Relaxed structures: Fm-3m NaF(100) on F-43m ZnSe(110)

9 cells of NaF(100) on 4 of ZnSe(110), with [01-2] along [1-1-1]; the film is strained by +1.4% and −4.4% in the plane and +0.7% along its normal. The learned potential PET-MAD placed the film on the substrate, for up to three pairs of terminations. DFT then relaxed up to 6 Å on each side of the interface, with the rest of the substrate held and the rest of the film rigid, and the same atoms of each slab alone.

The interface (72 F, 72 Na, 40 Se and 40 Zn atoms), relaxed in r2SCAN+rVV10:
224
Lattice="7.9828 5.6447 0 -7.9828 5.6447 0 0 0 50.4" pbc="T T F"
Se -3.995 4.356 6.664
Se -0.003 4.356 6.664
Se 3.988 4.356 6.664
Se -0.003 10.001 6.664
Zn -2 3.236 7.296
Zn 1.991 3.236 7.296
Zn -2 8.88 7.296
Zn 1.991 8.88 7.296
Zn -3.991 5.633 8.732
Zn 0.001 5.633 8.732
Zn 3.992 5.633 8.732
Zn 0.001 11.277 8.732
Se -5.988 7.052 8.834
Se -1.996 7.052 8.834
Se 1.995 7.052 8.834
Se 5.987 7.052 8.834
Zn -1.994 2.833 10.832
Zn 1.997 2.833 10.832
Se -3.991 4.252 10.788
Se 0 4.252 10.788
Se 3.992 4.252 10.788
Zn -1.994 8.478 10.832
Zn 1.997 8.478 10.832
Se 0 9.897 10.788
Zn 0 0 12.802
Se -1.996 1.411 12.802
Se 1.996 1.411 12.802
Zn -3.991 5.645 12.802
Zn 0 5.645 12.802
Zn 3.991 5.645 12.802
Se -1.996 7.056 12.802
Se 1.996 7.056 12.802
Zn -1.996 2.822 14.797
Zn 1.996 2.822 14.797
Se -3.991 4.234 14.797
Se 0 4.234 14.797
Se 3.991 4.233 14.797
Zn -1.996 8.467 14.797
Zn 1.996 8.467 14.797
Se 0 9.878 14.797
Zn 0 0 16.793
Se -1.996 1.411 16.793
Se 1.996 1.411 16.793
Zn -3.991 5.645 16.793
Zn 0 5.645 16.793
Zn 3.991 5.645 16.793
Se -1.996 7.056 16.793
Se 1.996 7.056 16.793
Zn -1.996 2.822 18.789
Zn 1.996 2.822 18.789
Se -3.991 4.234 18.789
Se 0 4.234 18.789
Se 3.991 4.233 18.789
Zn -1.996 8.467 18.789
Zn 1.996 8.467 18.789
Se 0 9.878 18.789
Se -2.002 1.417 20.781
Zn -3.98 5.623 20.817
Zn 0.023 5.661 20.751
Zn 3.985 5.652 20.757
Se -5.979 7.031 20.757
Se -1.985 7.05 20.768
Se 2.007 7.093 20.804
Zn -0.004 11.285 20.802
Se 0.025 4.175 22.701
Se 3.991 4.165 22.713
Zn 2.001 2.709 22.804
Zn -2.009 2.819 22.797
Zn -1.945 8.455 22.77
Zn 2.027 8.53 22.82
Se 0.011 9.911 22.827
Se -3.964 4.296 22.879
Zn 0.023 6.002 24.205
Zn 3.997 6.005 24.204
Zn -0.054 0.132 24.758
Se -2.037 1.535 24.831
Zn -3.966 5.909 24.764
Se 2.008 7.136 24.819
Se -1.914 7.198 24.825
Se 1.956 1.52 24.87
F -0.272 10.593 26.636
F -3.918 5.429 26.797
Na -3.468 3.224 27.435
Na 0.072 8.287 27.384
Na 5.369 4.571 27.521
Na -6.124 5.216 27.505
Na -4.416 7.758 27.544
Na -0.855 1.505 27.626
Na 0.953 3.916 27.6
F 3.163 4.279 27.602
Na -1.71 5.853 27.592
F -1.287 3.675 27.666
F 0.487 6.114 27.656
Na 2.699 6.475 27.682
F 2.279 8.721 27.719
F 4.935 6.711 27.78
F -2.176 8.067 27.786
F 1.349 1.697 27.853
F -0.828 1.407 29.948
F -3.495 3.355 29.904
Na -1.269 3.632 29.922
Na 3.183 4.258 29.901
F 5.427 4.588 29.92
F -6.148 5.203 29.897
F -1.762 5.827 29.921
Na 0.479 6.155 29.918
F -4.367 7.675 29.915
F 0.056 8.379 29.899
Na 2.275 8.645 29.936
Na 1.39 1.768 30.013
F 0.95 3.958 29.954
Na -3.946 5.506 30.033
F 2.706 6.452 29.973
Na 4.923 6.782 29.977
Na -2.152 8.034 29.97
Na -0.366 10.535 30.051
Na -3.487 3.318 32.246
F -1.273 3.635 32.237
Na 0.95 3.959 32.242
F 3.172 4.256 32.233
Na -1.712 5.827 32.249
F 0.493 6.151 32.241
Na 2.713 6.452 32.249
F -2.154 8.027 32.25
Na 0.065 8.333 32.248
F 2.278 8.659 32.241
Na -0.831 1.449 32.263
F 1.393 1.748 32.265
Na 5.378 4.58 32.251
Na -6.146 5.2 32.267
F -3.935 5.518 32.264
F 4.937 6.773 32.257
Na -4.371 7.719 32.254
F -0.378 10.535 32.271
F -0.827 1.441 34.553
Na 1.391 1.754 34.553
F -3.487 3.322 34.553
Na -1.27 3.636 34.553
F 0.947 3.95 34.553
Na 3.165 4.263 34.553
F 5.382 4.577 34.553
F -6.149 5.204 34.553
Na -3.931 5.518 34.553
F -1.714 5.831 34.553
Na 0.504 6.145 34.553
F 2.721 6.458 34.553
Na 4.939 6.772 34.553
F -4.375 7.713 34.553
Na -2.157 8.026 34.553
F 0.06 8.34 34.553
Na 2.278 8.654 34.553
Na -0.383 10.535 34.553
Na -0.827 1.441 36.842
F 1.391 1.754 36.842
Na -3.487 3.322 36.842
F -1.27 3.636 36.842
Na 0.947 3.95 36.842
F 3.165 4.263 36.842
Na 5.382 4.577 36.842
Na -6.149 5.204 36.842
F -3.931 5.518 36.842
Na -1.714 5.831 36.842
F 0.504 6.145 36.842
Na 2.721 6.458 36.842
F 4.939 6.772 36.842
Na -4.375 7.713 36.842
F -2.157 8.026 36.842
Na 0.06 8.34 36.842
F 2.278 8.654 36.842
F -0.383 10.535 36.842
F -0.827 1.441 39.131
Na 1.391 1.754 39.131
F -3.487 3.322 39.131
Na -1.27 3.636 39.131
F 0.947 3.95 39.131
Na 3.165 4.263 39.131
F 5.382 4.577 39.131
F -6.149 5.204 39.131
Na -3.931 5.518 39.131
F -1.714 5.831 39.131
Na 0.504 6.145 39.131
F 2.721 6.458 39.131
Na 4.939 6.772 39.131
F -4.375 7.713 39.131
Na -2.157 8.026 39.131
F 0.06 8.34 39.131
Na 2.278 8.654 39.131
Na -0.383 10.535 39.131
Na -0.821 1.445 41.435
F 1.398 1.759 41.428
Na -3.482 3.327 41.435
F -1.263 3.64 41.428
Na 0.953 3.954 41.435
F 3.172 4.268 41.428
Na 5.388 4.581 41.435
Na -6.143 5.208 41.435
F -3.924 5.522 41.428
Na -1.708 5.835 41.435
F 0.511 6.149 41.428
Na 2.727 6.463 41.435
F 4.946 6.777 41.428
Na -4.369 7.717 41.435
F -2.15 8.031 41.428
Na 0.066 8.344 41.435
F 2.285 8.658 41.428
F -0.376 10.54 41.428
Na 1.391 1.753 43.719
Na -1.27 3.634 43.719
Na 3.165 4.261 43.719
Na -3.931 5.516 43.719
Na 0.504 6.143 43.719
Na 4.939 6.77 43.719
Na -2.157 8.024 43.719
Na 2.278 8.652 43.719
Na -0.383 10.533 43.719
F -0.826 1.44 43.757
F -3.486 3.321 43.757
F 0.948 3.948 43.757
F 5.383 4.575 43.757
F -6.147 5.203 43.757
F -1.713 5.83 43.757
F 2.722 6.457 43.757
F -4.373 7.712 43.757
F 0.061 8.339 43.757

The strained slab of Fm-3m NaF(100) alone (72 F and 72 Na atoms), relaxed in r2SCAN+rVV10:
144
Lattice="7.9828 5.6447 0 -7.9828 5.6447 0 0 0 30.24" pbc="T T F"
Na -0.822 1.435 7.087
F 1.395 1.749 7.071
Na -3.484 3.317 7.087
F -1.266 3.631 7.071
Na 0.951 3.945 7.087
F 3.168 4.258 7.071
Na 5.385 4.572 7.086
Na -6.145 5.198 7.087
F -3.928 5.512 7.071
Na -1.71 5.825 7.087
F 0.508 6.139 7.071
Na 2.726 6.452 7.088
F 4.943 6.767 7.07
Na -4.37 7.708 7.088
F -2.153 8.021 7.069
Na 0.065 8.335 7.086
F 2.282 8.648 7.071
F -0.379 10.53 7.07
F -0.822 1.437 9.382
Na 1.396 1.75 9.376
F -3.483 3.319 9.382
Na -1.266 3.633 9.379
F 0.952 3.946 9.383
Na 3.169 4.259 9.38
F 5.387 4.573 9.382
F -6.144 5.2 9.383
Na -3.928 5.514 9.381
F -1.709 5.828 9.382
Na 0.507 6.141 9.379
F 2.726 6.455 9.383
Na 4.944 6.769 9.378
F -4.37 7.709 9.382
Na -2.153 8.024 9.377
F 0.065 8.337 9.382
Na 2.283 8.65 9.378
Na -0.379 10.532 9.379
Na -0.82 1.44 11.683
F 1.397 1.753 11.682
Na -3.482 3.321 11.683
F -1.264 3.635 11.683
Na 0.954 3.949 11.682
F 3.171 4.262 11.683
Na 5.388 4.575 11.683
Na -6.143 5.202 11.684
F -3.925 5.516 11.683
Na -1.707 5.831 11.683
F 0.511 6.144 11.683
Na 2.728 6.458 11.683
F 4.946 6.77 11.682
Na -4.368 7.711 11.684
F -2.151 8.025 11.682
Na 0.066 8.339 11.683
F 2.284 8.652 11.683
F -0.377 10.534 11.683
F -0.82 1.441 13.983
Na 1.397 1.755 13.983
F -3.481 3.323 13.983
Na -1.263 3.636 13.983
F 0.954 3.95 13.983
Na 3.171 4.263 13.983
F 5.389 4.577 13.983
F -6.142 5.204 13.983
Na -3.924 5.518 13.983
F -1.707 5.831 13.983
Na 0.51 6.145 13.983
F 2.728 6.459 13.983
Na 4.945 6.772 13.983
F -4.368 7.713 13.983
Na -2.15 8.027 13.983
F 0.067 8.34 13.983
Na 2.284 8.654 13.983
Na -0.376 10.535 13.983
Na -0.82 1.441 16.272
F 1.397 1.755 16.272
Na -3.481 3.323 16.272
F -1.263 3.636 16.272
Na 0.954 3.95 16.272
F 3.171 4.263 16.272
Na 5.389 4.577 16.272
Na -6.142 5.204 16.272
F -3.924 5.518 16.272
Na -1.707 5.831 16.272
F 0.51 6.145 16.272
Na 2.728 6.459 16.272
F 4.945 6.772 16.272
Na -4.368 7.713 16.272
F -2.15 8.027 16.272
Na 0.067 8.34 16.272
F 2.284 8.654 16.272
F -0.376 10.535 16.272
F -0.82 1.441 18.56
Na 1.397 1.755 18.56
F -3.481 3.323 18.56
Na -1.263 3.636 18.56
F 0.954 3.95 18.56
Na 3.171 4.263 18.56
F 5.389 4.577 18.56
F -6.142 5.204 18.56
Na -3.924 5.518 18.56
F -1.707 5.831 18.56
Na 0.51 6.145 18.56
F 2.728 6.459 18.56
Na 4.945 6.772 18.56
F -4.368 7.713 18.56
Na -2.15 8.027 18.56
F 0.067 8.34 18.56
Na 2.284 8.654 18.56
Na -0.376 10.535 18.56
Na -0.814 1.445 20.865
F 1.405 1.759 20.858
Na -3.475 3.327 20.865
F -1.256 3.641 20.858
Na 0.96 3.954 20.865
F 3.179 4.268 20.858
Na 5.395 4.581 20.865
Na -6.136 5.208 20.865
F -3.917 5.522 20.858
Na -1.701 5.835 20.865
F 0.518 6.149 20.858
Na 2.734 6.463 20.865
F 4.952 6.777 20.858
Na -4.362 7.717 20.865
F -2.143 8.031 20.858
Na 0.073 8.344 20.865
F 2.292 8.658 20.858
F -0.369 10.54 20.858
Na 1.398 1.753 23.149
Na -1.263 3.634 23.149
Na 3.172 4.261 23.149
Na -3.924 5.516 23.149
Na 0.511 6.143 23.149
Na 4.946 6.77 23.149
Na -2.15 8.025 23.149
Na 2.285 8.652 23.149
Na -0.376 10.533 23.149
F -0.819 1.44 23.186
F -3.48 3.321 23.186
F 0.955 3.948 23.186
F 5.39 4.576 23.186
F -6.141 5.203 23.186
F -1.706 5.83 23.186
F 2.729 6.457 23.186
F -4.367 7.712 23.186
F 0.068 8.339 23.186
